Relaxed surfaces of Ni2MoV4O15 (C2/m)

Miller indices refer to the conventional cell with roughly a = 9.2 Å, b = 17.4 Å, c = 6.6 Å, beta = 112.3°. A slab's termination, or an adsorbate's site, needn't be the most stable one. Unless it was free, the lattice is the bulk crystal's, which may come from another functional.

A (001) slab (8 Mo, 16 Ni, 120 O and 32 V atoms), relaxed in r2SCAN+rVV10:
176
Lattice="9.2394 0 0 0 17.5529 0 0 0 26.0417" pbc="T T F"
O 0.256 1.731 7.18
O 4.899 3.555 7.179
O 0.28 5.222 7.179
O 4.876 7.045 7.18
O 4.876 10.508 7.18
O 0.28 12.331 7.179
O 4.899 13.998 7.179
O 0.256 15.822 7.18
O 4.948 0 7.424
O 0.329 8.776 7.424
V 0.055 3.575 7.842
V 4.674 5.202 7.842
V 4.674 12.351 7.842
V 0.055 13.978 7.842
Mo 0.006 0 7.887
V 4.679 1.779 7.94
V 0.06 6.998 7.94
Mo 4.626 8.776 7.887
V 0.06 10.555 7.94
V 4.679 15.774 7.94
O 7.74 3.578 8.33
O 3.12 5.198 8.33
O 3.12 12.355 8.33
O 7.74 13.975 8.33
O 7.654 0 8.403
O 3.089 1.782 8.375
O 7.709 6.995 8.375
O 3.034 8.776 8.403
O 7.709 10.558 8.375
O 3.089 15.771 8.375
O 1.002 3.531 9.236
O 5.621 5.246 9.236
O 5.621 12.307 9.236
O 1.002 14.022 9.236
O 5.527 2.076 9.294
O 0.907 6.7 9.294
O 0.907 10.853 9.294
O 5.527 15.476 9.294
O 0.988 0 9.351
O 5.608 8.776 9.351
Ni 2.073 1.844 9.997
Ni 6.698 3.574 9.984
Ni 2.079 5.203 9.984
Ni 6.692 6.933 9.997
Ni 6.692 10.62 9.997
Ni 2.079 12.35 9.984
Ni 6.698 13.979 9.984
Ni 2.073 15.709 9.997
O 3.194 0 10.633
O 7.944 2.094 10.614
O 3.325 6.683 10.614
O 7.814 8.776 10.633
O 3.325 10.87 10.614
O 7.944 15.459 10.614
O 3.19 3.536 10.669
O 7.81 5.241 10.669
O 7.81 12.312 10.669
O 3.19 14.017 10.669
O 1.108 1.747 11.664
O 5.685 3.523 11.671
O 1.065 5.254 11.671
O 5.728 7.03 11.664
O 5.728 10.523 11.664
O 1.065 12.299 11.671
O 5.685 14.03 11.671
O 1.108 15.806 11.664
O 5.734 0 11.76
O 1.114 8.776 11.76
V 8.703 1.8 12.017
V 4.083 6.977 12.017
V 4.083 10.576 12.017
V 8.703 15.753 12.017
V 4.07 3.562 12.098
V 8.69 5.215 12.098
V 8.69 12.338 12.098
V 4.07 13.991 12.098
Mo 4.061 0 12.159
Mo 8.681 8.776 12.159
O 8.384 0 12.458
O 3.764 8.776 12.458
O 3.82 1.791 12.687
O 8.513 3.531 12.688
O 3.893 5.245 12.688
O 8.439 6.985 12.687
O 8.439 10.568 12.687
O 3.893 12.308 12.688
O 8.513 14.022 12.688
O 3.82 15.762 12.687
O 7.048 1.791 13.355
O 2.355 3.531 13.353
O 6.974 5.245 13.353
O 2.428 6.985 13.355
O 2.428 10.568 13.355
O 6.974 12.308 13.353
O 2.355 14.022 13.353
O 7.048 15.762 13.355
O 2.483 0 13.584
O 7.103 8.776 13.584
Mo 6.806 0 13.883
V 6.797 3.562 13.944
V 2.177 5.215 13.944
Mo 2.186 8.776 13.883
V 2.177 12.338 13.944
V 6.797 13.991 13.944
V 2.164 1.8 14.025
V 6.784 6.977 14.025
V 6.784 10.576 14.025
V 2.164 15.753 14.025
O 5.133 0 14.281
O 0.514 8.776 14.281
O 0.519 1.747 14.378
O 5.183 3.523 14.37
O 0.563 5.254 14.37
O 5.139 7.03 14.378
O 5.139 10.523 14.378
O 0.563 12.299 14.37
O 5.183 14.03 14.37
O 0.519 15.806 14.378
O 7.673 0 15.408
O 2.923 2.094 15.428
O 7.677 3.536 15.373
O 3.057 5.241 15.373
O 7.543 6.683 15.428
O 3.053 8.776 15.408
O 7.543 10.87 15.428
O 3.057 12.312 15.373
O 7.677 14.017 15.373
O 2.923 15.459 15.428
Ni 8.795 1.844 16.044
Ni 4.175 6.933 16.044
Ni 4.175 10.62 16.044
Ni 8.795 15.709 16.044
Ni 4.169 3.574 16.058
Ni 8.789 5.203 16.058
Ni 8.789 12.35 16.058
Ni 4.169 13.979 16.058
O 0.64 0 16.691
O 5.34 2.076 16.747
O 0.721 6.7 16.747
O 5.259 8.776 16.691
O 0.721 10.853 16.747
O 5.34 15.476 16.747
O 0.626 3.531 16.806
O 5.246 5.246 16.806
O 5.246 12.307 16.806
O 0.626 14.022 16.806
O 3.213 0 17.638
O 7.833 8.776 17.638
O 7.778 1.782 17.667
O 3.127 3.578 17.712
O 7.747 5.198 17.712
O 3.159 6.995 17.667
O 3.159 10.558 17.667
O 7.747 12.355 17.712
O 3.127 13.975 17.712
O 7.778 15.771 17.667
V 6.188 1.779 18.101
V 1.568 6.998 18.101
V 1.568 10.555 18.101
V 6.188 15.774 18.101
Mo 1.622 0 18.154
V 1.573 3.575 18.2
V 6.193 5.202 18.2
Mo 6.242 8.776 18.154
V 6.193 12.351 18.2
V 1.573 13.978 18.2
O 5.919 0 18.617
O 1.299 8.776 18.617
O 1.372 1.731 18.861
O 5.968 3.555 18.863
O 1.348 5.222 18.863
O 5.992 7.045 18.861
O 5.992 10.508 18.861
O 1.348 12.331 18.863
O 5.968 13.998 18.863
O 1.372 15.822 18.861

A (001) slab (12 Mo, 24 Ni, 180 O and 48 V atoms), relaxed in r2SCAN+rVV10 with the first 128 atoms held:
264
Lattice="9.2394 0 0 0 17.5529 0 0 0 32.1107" pbc="T T F"
V 8.713 1.79 12.028
V 4.093 6.986 12.028
V 4.093 10.567 12.028
V 8.713 15.763 12.028
Mo 4.07 0 12.146
V 4.077 3.562 12.103
V 8.697 5.214 12.103
Mo 8.69 8.776 12.146
V 8.697 12.339 12.103
V 4.077 13.991 12.103
O 8.392 0 12.486
O 3.772 8.776 12.486
O 3.818 1.786 12.675
O 8.501 3.527 12.683
O 3.882 5.25 12.683
O 8.437 6.99 12.675
O 8.437 10.563 12.675
O 3.882 12.303 12.683
O 8.501 14.026 12.683
O 3.818 15.767 12.675
O 7.05 1.786 13.367
O 2.366 3.527 13.359
O 6.986 5.25 13.359
O 2.43 6.99 13.367
O 2.43 10.563 13.367
O 6.986 12.303 13.359
O 2.366 14.026 13.359
O 7.05 15.767 13.367
O 2.476 0 13.556
O 7.095 8.776 13.556
Mo 6.797 0 13.896
V 6.79 3.562 13.939
V 2.17 5.214 13.939
Mo 2.177 8.776 13.896
V 2.17 12.339 13.939
V 6.79 13.991 13.939
V 2.155 1.79 14.014
V 6.774 6.986 14.014
V 6.774 10.567 14.014
V 2.155 15.763 14.014
O 5.119 0 14.274
O 5.168 3.52 14.337
O 0.549 5.257 14.337
O 0.499 8.776 14.274
O 0.549 12.296 14.337
O 5.168 14.033 14.337
O 0.508 1.742 14.357
O 5.128 7.035 14.357
O 5.128 10.518 14.357
O 0.508 15.811 14.357
O 7.653 0 15.43
O 2.912 2.05 15.425
O 7.649 3.535 15.379
O 3.03 5.242 15.379
O 7.532 6.727 15.425
O 3.033 8.776 15.43
O 7.532 10.826 15.425
O 3.03 12.311 15.379
O 7.649 14.018 15.379
O 2.912 15.503 15.425
Ni 8.785 1.828 16.055
Ni 4.165 3.552 16.055
Ni 8.785 5.224 16.055
Ni 4.165 6.949 16.055
Ni 4.165 10.604 16.055
Ni 8.785 12.329 16.055
Ni 4.165 14.001 16.055
Ni 8.785 15.725 16.055
O 0.677 0 16.681
O 5.418 2.05 16.686
O 0.681 3.535 16.732
O 5.301 5.242 16.732
O 0.798 6.727 16.686
O 5.297 8.776 16.681
O 0.798 10.826 16.686
O 5.301 12.311 16.732
O 0.681 14.018 16.732
O 5.418 15.503 16.686
O 3.211 0 17.836
O 7.822 1.742 17.754
O 3.162 3.52 17.774
O 7.781 5.257 17.774
O 3.202 7.035 17.754
O 7.831 8.776 17.836
O 3.202 10.518 17.754
O 7.781 12.296 17.774
O 3.162 14.033 17.774
O 7.822 15.811 17.754
V 6.176 1.79 18.097
V 1.556 6.986 18.097
V 1.556 10.567 18.097
V 6.176 15.763 18.097
Mo 1.533 0 18.215
V 1.54 3.562 18.172
V 6.16 5.214 18.172
Mo 6.153 8.776 18.215
V 6.16 12.339 18.172
V 1.54 13.991 18.172
O 5.855 0 18.555
O 1.235 8.776 18.555
O 1.28 1.786 18.744
O 5.9 6.99 18.744
O 5.9 10.563 18.744
O 1.28 15.767 18.744
O 5.964 3.527 18.752
O 1.345 5.25 18.752
O 1.345 12.303 18.752
O 5.964 14.026 18.752
O 4.512 1.786 19.436
O 9.068 3.527 19.428
O 4.448 5.25 19.428
O 9.132 6.99 19.436
O 9.132 10.563 19.436
O 4.448 12.303 19.428
O 9.068 14.026 19.428
O 4.512 15.767 19.436
O 9.178 0 19.625
O 4.558 8.776 19.625
Mo 4.26 0 19.965
V 4.253 3.562 20.008
V 8.873 5.214 20.008
Mo 8.88 8.776 19.965
V 8.873 12.339 20.008
V 4.253 13.991 20.008
V 8.857 1.79 20.083
V 4.237 6.986 20.083
V 4.237 10.567 20.083
V 8.857 15.763 20.083
O 0.268 1.734 7.184
O 4.909 3.556 7.182
O 0.29 5.221 7.182
O 4.888 7.043 7.184
O 4.888 10.51 7.184
O 0.29 12.332 7.182
O 4.909 13.997 7.182
O 0.268 15.819 7.184
O 4.957 0 7.426
O 0.337 8.776 7.426
V 0.065 3.574 7.847
V 4.685 5.202 7.847
V 4.685 12.351 7.847
V 0.065 13.979 7.847
Mo 0.017 0 7.888
V 4.689 1.779 7.942
V 0.069 6.997 7.942
Mo 4.637 8.776 7.888
V 0.069 10.556 7.942
V 4.689 15.774 7.942
O 7.751 3.575 8.335
O 3.131 5.201 8.335
O 3.131 12.352 8.335
O 7.751 13.978 8.335
O 7.664 0 8.4
O 3.097 1.784 8.374
O 7.717 6.992 8.374
O 3.044 8.776 8.4
O 7.717 10.561 8.374
O 3.097 15.769 8.374
O 1.012 3.533 9.241
O 5.632 5.244 9.241
O 5.632 12.309 9.241
O 1.012 14.02 9.241
O 5.534 2.076 9.297
O 0.915 6.7 9.297
O 0.915 10.853 9.297
O 5.534 15.477 9.297
O 0.994 0 9.353
O 5.614 8.776 9.353
Ni 2.082 1.85 9.998
Ni 6.709 3.569 9.989
Ni 2.089 5.208 9.989
Ni 6.702 6.927 9.998
Ni 6.702 10.626 9.998
Ni 2.089 12.345 9.989
Ni 6.709 13.984 9.989
Ni 2.082 15.703 9.998
O 3.209 0 10.618
O 7.947 2.078 10.626
O 3.327 6.698 10.626
O 7.829 8.776 10.618
O 3.327 10.855 10.626
O 7.947 15.475 10.626
O 3.198 3.536 10.673
O 7.817 5.24 10.673
O 7.817 12.313 10.673
O 3.198 14.017 10.673
O 1.116 1.746 11.665
O 5.692 3.526 11.674
O 1.073 5.251 11.674
O 5.736 7.03 11.665
O 5.736 10.523 11.665
O 1.073 12.302 11.674
O 5.692 14.027 11.674
O 1.116 15.807 11.665
O 5.747 0 11.761
O 1.127 8.776 11.761
O 2.583 0 20.35
O 7.214 1.746 20.446
O 2.638 3.526 20.437
O 7.257 5.251 20.437
O 2.594 7.03 20.446
O 7.203 8.776 20.35
O 2.594 10.523 20.446
O 7.257 12.302 20.437
O 2.638 14.027 20.437
O 7.214 15.807 20.446
O 5.132 3.536 21.438
O 0.513 5.24 21.438
O 0.513 12.313 21.438
O 5.132 14.017 21.438
O 5.121 0 21.493
O 0.383 2.078 21.485
O 5.003 6.698 21.485
O 0.502 8.776 21.493
O 5.003 10.855 21.485
O 0.383 15.475 21.485
Ni 6.248 1.85 22.113
Ni 1.621 3.569 22.122
Ni 6.241 5.208 22.122
Ni 1.628 6.927 22.113
Ni 1.628 10.626 22.113
Ni 6.241 12.345 22.122
Ni 1.621 13.984 22.122
Ni 6.248 15.703 22.113
O 7.336 0 22.758
O 2.796 2.076 22.814
O 7.415 6.7 22.814
O 2.716 8.776 22.758
O 7.415 10.853 22.814
O 2.796 15.477 22.814
O 7.318 3.533 22.87
O 2.698 5.244 22.87
O 2.698 12.309 22.87
O 7.318 14.02 22.87
O 0.666 0 23.711
O 5.233 1.784 23.736
O 0.613 6.992 23.736
O 5.286 8.776 23.711
O 0.613 10.561 23.736
O 5.233 15.769 23.736
O 0.58 3.575 23.775
O 5.199 5.201 23.775
O 5.199 12.352 23.775
O 0.58 13.978 23.775
Mo 8.313 0 24.223
V 3.642 1.779 24.169
V 8.261 6.997 24.169
Mo 3.694 8.776 24.223
V 8.261 10.556 24.169
V 3.642 15.774 24.169
V 8.265 3.574 24.264
V 3.645 5.202 24.264
V 3.645 12.351 24.264
V 8.265 13.979 24.264
O 3.373 0 24.684
O 7.993 8.776 24.684
O 8.062 1.734 24.927
O 3.421 3.556 24.929
O 8.04 5.221 24.929
O 3.442 7.043 24.927
O 3.442 10.51 24.927
O 8.04 12.332 24.929
O 3.421 13.997 24.929
O 8.062 15.819 24.927
